Relaxed surfaces of Gd2Os (Pnma)

Miller indices refer to the conventional cell with roughly a = 7.2 Å, b = 4.7 Å, c = 8.8 Å. A slab's termination, or an adsorbate's site, needn't be the most stable one. Unless it was free, the lattice is the bulk crystal's, which may come from another functional.

A (001) slab (16 Gd and 8 Os atoms, net moment 117.5 μB), relaxed in r2SCAN+rVV10:
24
Lattice="4.5449 0 0 0 7.2393 0 0 0 31.3596" pbc="T T F"
Gd 3.409 6.897 7.74
Gd 1.136 2.608 8.248
Os 1.136 5.386 8.585
Os 3.409 1.676 9.757
Gd 3.409 4.475 9.976
Gd 1.136 7.171 10.567
Gd 1.136 3.643 12.106
Gd 3.409 1.186 12.743
Os 3.409 5.501 12.689
Gd 1.136 6.33 14.206
Os 1.136 1.952 14.343
Gd 3.409 3.85 14.958
Gd 3.409 0.23 16.401
Os 1.136 5.571 17.017
Gd 1.136 2.711 17.154
Gd 3.409 4.805 18.616
Os 3.409 1.882 18.671
Gd 1.136 0.023 19.254
Gd 1.136 3.552 20.792
Gd 3.409 0.855 21.384
Os 3.409 5.295 21.603
Os 1.136 1.766 22.775
Gd 1.136 6.228 23.112
Gd 3.409 3.278 23.62

A (010) slab (24 Gd and 12 Os atoms, net moment 174.3 μB), relaxed in r2SCAN+rVV10:
36
Lattice="7.2393 0 0 0 8.7166 0 0 0 26.7423" pbc="T T F"
Gd 4.373 5.186 7.4
Gd 0.753 7.889 7.4
Gd 3.92 1.343 7.815
Gd 0.301 3.016 7.815
Os 1.748 5.422 8.156
Os 5.368 7.653 8.156
Os 1.725 0.993 9.527
Os 5.345 3.365 9.527
Gd 6.889 5.834 9.91
Gd 3.27 7.24 9.91
Gd 6.238 0.672 10.037
Gd 2.619 3.686 10.037
Gd 4.672 4.976 12.211
Gd 1.052 8.099 12.211
Gd 3.796 1.454 12.295
Gd 0.176 2.905 12.295
Os 1.792 5.313 12.384
Os 5.411 7.762 12.384
Os 1.828 0.955 14.359
Os 5.448 3.403 14.359
Gd 7.063 5.812 14.448
Gd 3.443 7.263 14.448
Gd 6.187 0.617 14.531
Gd 2.567 3.741 14.531
Gd 4.621 5.03 16.705
Gd 1.001 8.045 16.705
Gd 3.97 1.476 16.832
Gd 0.35 2.882 16.832
Os 1.895 5.351 17.216
Os 5.514 7.723 17.216
Os 1.871 1.063 18.587
Os 5.491 3.295 18.587
Gd 6.939 5.701 18.928
Gd 3.319 7.374 18.928
Gd 6.486 0.827 19.342
Gd 2.866 3.531 19.342

A (201) slab (32 Gd and 16 Os atoms, net moment 232.9 μB), relaxed in r2SCAN+rVV10:
48
Lattice="4.5449 0 0 0 18.8765 0 0 0 28.1055" pbc="T T F"
Gd 3.409 17.283 7.749
Gd 1.136 2.317 7.94
Gd 3.409 13.934 8.361
Gd 3.409 5.392 8.479
Os 3.409 0.832 8.776
Gd 1.136 10.564 8.958
Os 3.409 8.495 9.072
Os 1.136 15.802 9.119
Os 1.136 4.398 9.992
Gd 1.136 7.289 10.084
Gd 1.136 18.604 10.132
Os 3.409 11.976 10.282
Gd 3.409 2.673 10.698
Gd 1.136 13.556 10.855
Gd 3.409 16.149 11.161
Gd 3.409 9.387 11.513
Os 3.409 18.837 11.992
Gd 3.409 5.768 12.108
Os 1.136 7.878 12.93
Gd 1.136 2.882 13.072
Gd 3.409 13.13 13.25
Gd 1.136 10.703 13.428
Gd 1.136 17.821 13.395
Os 1.136 14.802 13.725
Os 3.409 4.074 14.38
Gd 3.409 1.056 14.711
Gd 3.409 8.174 14.678
Gd 1.136 5.747 14.855
Gd 3.409 15.994 15.033
Os 3.409 10.998 15.176
Gd 1.136 13.108 15.998
Os 1.136 0.039 16.114
Gd 1.136 9.489 16.592
Gd 1.136 2.727 16.945
Gd 3.409 5.321 17.25
Gd 1.136 16.203 17.408
Os 1.136 6.9 17.823
Gd 3.409 0.272 17.974
Gd 3.409 11.587 18.022
Os 3.409 14.478 18.114
Os 3.409 3.074 18.987
Os 1.136 10.381 19.033
Gd 3.409 8.312 19.148
Os 1.136 18.045 19.33
Gd 1.136 13.485 19.627
Gd 1.136 4.942 19.745
Gd 3.409 16.56 20.165
Gd 1.136 1.593 20.356

A (011) slab (24 Gd and 12 Os atoms, net moment 174.3 μB), relaxed in r2SCAN+rVV10:
36
Lattice="7.2393 0 0 0 9.8303 0 0 0 26.798" pbc="T T F"
Gd 2.95 0.321 7.914
Gd 0.67 5.236 7.914
Gd 5.942 2.249 8.48
Gd 4.917 7.164 8.48
Os 1.407 2.458 9.108
Os 2.213 7.374 9.108
Os 5.867 4.75 9.821
Os 4.992 9.665 9.821
Gd 3.002 4.759 9.982
Gd 0.618 9.674 9.982
Gd 3.512 1.699 11.131
Gd 0.108 6.614 11.131
Gd 0.192 3.022 11.595
Gd 3.428 7.937 11.595
Os 1.625 0.309 12.746
Gd 4.815 4.904 12.694
Os 1.994 5.225 12.746
Gd 6.044 9.819 12.694
Os 5.245 2.504 14.052
Gd 2.424 2.825 14.104
Os 5.614 7.42 14.052
Gd 1.195 7.741 14.104
Gd 7.047 4.707 15.203
Gd 3.812 9.623 15.203
Gd 7.132 1.115 15.667
Gd 3.727 6.03 15.667
Gd 4.237 2.97 16.816
Gd 6.622 7.885 16.816
Os 1.372 2.979 16.977
Os 2.247 7.895 16.977
Os 5.026 0.355 17.689
Os 5.832 5.271 17.689
Gd 2.322 0.565 18.318
Gd 1.298 5.48 18.318
Gd 6.57 2.493 18.884
Gd 4.289 7.408 18.884
